Relaxed structures from a DFT study of these cases:
- the A step (close-packed, with a square microfacet) on the (111) surface of NiSi2; fluorite structure, unreconstructed, terrace ending in a whole Si-Ni-Si layer, one layer high, from the vicinal (335) surface with terraces 12.1 Å wide
- the (335) surface of NiSi2; fluorite structure, unreconstructed, terrace ending in a whole Si-Ni-Si layer, vicinal to (111)

They can include metastable forms, forms that only their symmetry keeps from distorting, and reference structures, such as a clean host or a free molecule. Many lattices were held, and may come from another functional.

A slab (21 Ni and 44 Si atoms), relaxed in PBEsol:
65
Lattice="3.8125 0 0 1.9063 12.5001 0 0 0 30.5" pbc="T T F"
Si 3.813 4.51 6.278
Si 1.906 7.777 6.94
Si 1.906 3.078 7.237
Ni 1.906 5.478 7.155
Si 3.813 11.053 7.702
Ni 3.813 8.731 7.86
Si 3.813 6.415 8.057
Si 3.813 1.798 8.381
Ni 1.906 11.973 8.658
Si 1.906 9.652 8.8
Si 1.906 4.92 9.343
Ni 1.906 2.636 9.624
Si 1.906 0.317 9.669
Si 3.813 8.156 10.076
Ni 3.813 5.825 10.34
Si 3.813 3.489 10.573
Si 1.906 11.375 10.883
Ni 1.906 9.036 11.086
Si 1.906 6.704 11.336
Si 1.906 2.028 11.812
Ni 3.813 12.2 11.959
Si 3.813 9.887 12.131
Si 3.813 5.224 12.582
Ni 3.813 2.904 12.844
Si 3.813 0.573 12.989
Si 1.906 8.437 13.352
Ni 1.906 6.111 13.599
Si 1.906 3.785 13.845
Si 3.813 11.621 14.214
Ni 3.813 9.289 14.39
Si 3.813 6.971 14.632
Si 3.813 2.328 15.089
Ni 0 0 15.25
Si 1.906 10.172 15.411
Si 1.906 5.529 15.868
Ni 1.906 3.211 16.11
Si 1.906 0.879 16.286
Si 3.813 8.715 16.655
Ni 3.813 6.389 16.901
Si 3.813 4.064 17.148
Si 1.906 11.927 17.511
Ni 1.906 9.596 17.656
Si 1.906 7.276 17.918
Si 1.906 2.613 18.369
Ni 1.906 0.3 18.541
Si 3.813 10.472 18.688
Si 3.813 5.796 19.164
Ni 3.813 3.464 19.414
Si 3.813 1.125 19.617
Si 1.906 9.011 19.927
Ni 1.906 6.676 20.16
Si 1.906 4.345 20.424
Si 3.813 12.183 20.831
Ni 3.813 9.864 20.876
Si 3.813 7.58 21.157
Si 3.813 2.849 21.7
Ni 3.813 0.527 21.842
Si 1.906 10.702 22.119
Si 1.906 6.086 22.443
Ni 1.906 3.77 22.64
Si 1.906 1.447 22.798
Ni 3.813 7.022 23.345
Si 3.813 9.423 23.263
Si 3.813 4.723 23.56
Si 1.906 7.99 24.222

A slab (15 Ni and 32 Si atoms), relaxed in PBEsol:
47
Lattice="3.8125 0 0 1.9063 12.5001 0 0 0 25.6" pbc="T T F"
Si 3.813 1.636 6.282
Si 1.906 4.901 6.964
Si 1.906 0.193 7.214
Ni 1.906 2.602 7.165
Si 3.813 8.168 7.72
Ni 3.813 5.855 7.894
Si 3.813 3.538 8.076
Si 1.906 11.411 8.365
Ni 1.906 9.091 8.664
Si 1.906 6.768 8.84
Si 1.906 2.034 9.346
Ni 3.813 12.244 9.594
Si 3.813 9.923 9.686
Si 3.813 5.267 10.107
Ni 3.813 2.936 10.352
Si 3.813 0.594 10.552
Si 1.906 8.48 10.894
Ni 1.906 6.147 11.13
Si 1.906 3.809 11.367
Si 3.813 11.629 11.786
Ni 3.813 9.298 11.978
Si 3.813 6.978 12.199
Si 3.813 2.327 12.591
Ni 0 0 12.8
Si 1.906 10.173 13.009
Si 1.906 5.523 13.401
Ni 1.906 3.202 13.622
Si 1.906 0.871 13.814
Si 3.813 8.691 14.233
Ni 3.813 6.353 14.47
Si 3.813 4.02 14.706
Si 1.906 11.906 15.048
Ni 1.906 9.565 15.248
Si 1.906 7.233 15.493
Si 1.906 2.578 15.914
Ni 1.906 0.256 16.006
Si 3.813 10.466 16.254
Si 3.813 5.732 16.76
Ni 3.813 3.409 16.936
Si 3.813 1.089 17.235
Si 1.906 8.963 17.524
Ni 1.906 6.645 17.706
Si 1.906 4.332 17.88
Ni 3.813 9.898 18.435
Si 3.813 12.308 18.386
Si 3.813 7.599 18.636
Si 1.906 10.864 19.318

A slab (21 Ni and 42 Si atoms), relaxed in PBEsol:
63
Lattice="3.8125 0 0 1.9063 12.5001 0 0 0 28.9" pbc="T T F"
Si 1.906 7.784 6.166
Ni 1.906 5.497 6.405
Si 1.906 3.201 6.532
Si 3.813 11.084 6.922
Ni 3.813 8.772 7.106
Si 3.813 6.397 7.198
Si 3.813 1.849 7.501
Ni 1.906 12.015 7.868
Si 1.906 9.686 8.013
Si 1.906 4.918 8.534
Ni 1.906 2.636 8.844
Si 1.906 0.337 8.875
Si 3.813 8.147 9.274
Ni 3.813 5.831 9.555
Si 3.813 3.493 9.767
Si 1.906 11.375 10.08
Ni 1.906 9.027 10.297
Si 1.906 6.7 10.533
Si 1.906 2.021 11.014
Ni 3.813 12.192 11.171
Si 3.813 9.882 11.323
Si 3.813 5.223 11.786
Ni 3.813 2.9 12.045
Si 3.813 0.57 12.188
Si 1.906 8.433 12.555
Ni 1.906 6.109 12.805
Si 1.906 3.786 13.044
Si 3.813 11.621 13.417
Ni 3.813 9.289 13.591
Si 3.813 6.973 13.826
Si 3.813 2.327 14.287
Ni 0 0 14.45
Si 1.906 10.174 14.613
Si 1.906 5.527 15.074
Ni 1.906 3.211 15.309
Si 1.906 0.88 15.483
Si 3.813 8.714 15.856
Ni 3.813 6.391 16.095
Si 3.813 4.067 16.345
Si 1.906 11.93 16.712
Ni 1.906 9.6 16.855
Si 1.906 7.277 17.114
Si 1.906 2.618 17.577
Ni 1.906 0.308 17.729
Si 3.813 10.479 17.886
Si 3.813 5.8 18.367
Ni 3.813 3.473 18.603
Si 3.813 1.125 18.82
Si 1.906 9.007 19.133
Ni 1.906 6.669 19.345
Si 1.906 4.353 19.626
Si 3.813 12.163 20.025
Ni 3.813 9.864 20.056
Si 3.813 7.582 20.366
Si 3.813 2.814 20.887
Ni 3.813 0.485 21.032
Si 1.906 10.651 21.399
Si 1.906 6.103 21.702
Ni 1.906 3.728 21.794
Si 1.906 1.416 21.978
Si 3.813 9.299 22.368
Ni 3.813 7.003 22.495
Si 3.813 4.716 22.734

A slab (15 Ni and 30 Si atoms), relaxed in PBEsol:
45
Lattice="3.8125 0 0 1.9063 12.5001 0 0 0 23.9" pbc="T T F"
Si 1.906 4.938 6.134
Ni 1.906 2.642 6.373
Si 1.906 0.34 6.472
Si 3.813 8.219 6.868
Ni 3.813 5.911 7.067
Si 3.813 3.54 7.173
Si 1.906 11.475 7.445
Ni 1.906 9.142 7.82
Si 1.906 6.816 7.995
Si 1.906 2.046 8.499
Si 3.813 9.949 8.837
Ni 3.813 12.256 8.773
Si 3.813 5.278 9.241
Ni 3.813 2.962 9.516
Si 3.813 0.614 9.703
Si 1.906 8.489 10.037
Ni 1.906 6.152 10.282
Si 1.906 3.82 10.517
Si 3.813 11.624 10.942
Ni 3.813 9.293 11.128
Si 3.813 6.977 11.349
Si 3.813 2.336 11.744
Ni 0 0 11.95
Si 1.906 10.165 12.156
Si 1.906 5.523 12.551
Ni 1.906 3.207 12.772
Si 1.906 0.876 12.958
Si 3.813 8.68 13.383
Ni 3.813 6.348 13.618
Si 3.813 4.011 13.863
Si 1.906 11.886 14.197
Ni 1.906 9.539 14.384
Si 1.906 7.222 14.659
Ni 1.906 0.244 15.127
Si 1.906 2.551 15.063
Si 3.813 10.454 15.401
Si 3.813 5.684 15.905
Ni 3.813 3.358 16.08
Si 3.813 1.025 16.455
Si 1.906 8.96 16.727
Ni 1.906 6.589 16.833
Si 1.906 4.282 17.032
Si 3.813 12.16 17.428
Ni 3.813 9.858 17.527
Si 3.813 7.563 17.766

A slab (22 Ni and 42 Si atoms), relaxed in PBEsol:
64
Lattice="3.8125 0 0 1.9063 12.5001 0 0 0 29.7" pbc="T T F"
Si 2.859 6.274 6.135
Ni 2.859 4.055 6.425
Si 4.766 9.436 6.97
Ni 4.766 7.162 7.125
Si 0.953 4.804 7.239
Si 0.953 0.16 7.74
Ni 2.859 10.357 7.898
Si 2.859 8.044 8.058
Si 2.859 3.34 8.507
Ni 2.859 1.046 8.719
Si 4.766 11.247 8.855
Si 4.766 6.544 9.308
Ni 0.953 4.245 9.593
Si 0.953 1.918 9.691
Si 2.859 9.752 10.109
Ni 2.859 7.419 10.333
Si 2.859 5.093 10.558
Si 2.859 0.452 10.937
Ni 4.766 10.617 11.136
Si 4.766 8.292 11.344
Si 0.953 3.634 11.801
Ni 0.953 1.308 11.974
Si 2.859 11.487 12.17
Si 2.859 6.825 12.58
Ni 2.859 4.505 12.826
Si 2.859 2.178 13.007
Si 4.766 10.032 13.396
Ni 4.766 7.7 13.601
Si 0.953 5.377 13.833
Si 0.953 0.726 14.235
Ni 2.859 10.898 14.431
Si 2.859 8.579 14.622
Si 2.859 3.922 15.078
Ni 2.859 1.602 15.269
Si 4.766 11.774 15.465
Si 4.766 7.123 15.867
Ni 0.953 4.8 16.099
Si 0.953 2.468 16.304
Si 2.859 10.322 16.693
Ni 2.859 7.995 16.874
Si 2.859 5.675 17.12
Si 2.859 1.013 17.53
Ni 4.766 11.192 17.726
Si 4.766 8.866 17.899
Si 0.953 4.208 18.356
Ni 0.953 1.883 18.564
Si 2.859 12.048 18.763
Si 2.859 7.407 19.142
Ni 2.859 5.081 19.367
Si 2.859 2.748 19.591
Si 4.766 10.582 20.009
Ni 4.766 8.255 20.107
Si 0.953 5.956 20.392
Si 0.953 1.253 20.845
Ni 2.859 11.454 20.981
Si 2.859 9.16 21.193
Si 2.859 4.456 21.642
Ni 2.859 2.143 21.802
Si 4.766 12.34 21.96
Si 4.766 7.696 22.461
Ni 0.953 5.339 22.575
Si 0.953 3.065 22.73
Ni 2.859 8.445 23.275
Si 2.859 6.226 23.565

A slab (16 Ni and 30 Si atoms), relaxed in PBEsol:
46
Lattice="3.8125 0 0 1.9063 12.5001 0 0 0 24.7" pbc="T T F"
Si 2.859 3.4 6.086
Ni 2.859 1.178 6.378
Si 4.766 6.545 6.926
Ni 0.953 4.274 7.09
Si 0.953 1.925 7.206
Si 2.859 9.765 7.671
Ni 2.859 7.468 7.853
Si 2.859 5.151 8.032
Si 2.859 0.458 8.46
Ni 4.766 10.659 8.643
Si 4.766 8.361 8.812
Si 0.953 3.658 9.278
Ni 0.953 1.36 9.549
Si 2.859 11.527 9.626
Si 2.859 6.861 10.068
Ni 2.859 4.534 10.313
Si 2.859 2.201 10.54
Si 4.766 10.058 10.867
Ni 4.766 7.728 11.098
Si 0.953 5.392 11.34
Si 0.953 0.741 11.758
Ni 2.859 10.908 11.892
Si 2.859 8.586 12.142
Si 2.859 3.914 12.558
Ni 2.859 1.592 12.808
Si 4.766 11.76 12.942
Si 4.766 7.108 13.36
Ni 0.953 4.772 13.602
Si 0.953 2.442 13.833
Si 2.859 10.299 14.16
Ni 2.859 7.967 14.387
Si 2.859 5.639 14.632
Si 2.859 0.973 15.074
Ni 4.766 11.14 15.151
Si 4.766 8.842 15.422
Si 0.953 4.139 15.888
Ni 0.953 1.841 16.057
Si 2.859 12.042 16.24
Si 2.859 7.349 16.668
Ni 2.859 5.032 16.847
Si 2.859 2.735 17.029
Si 4.766 10.575 17.494
Ni 4.766 8.226 17.61
Si 0.953 5.955 17.774
Ni 2.859 11.322 18.322
Si 2.859 9.1 18.614
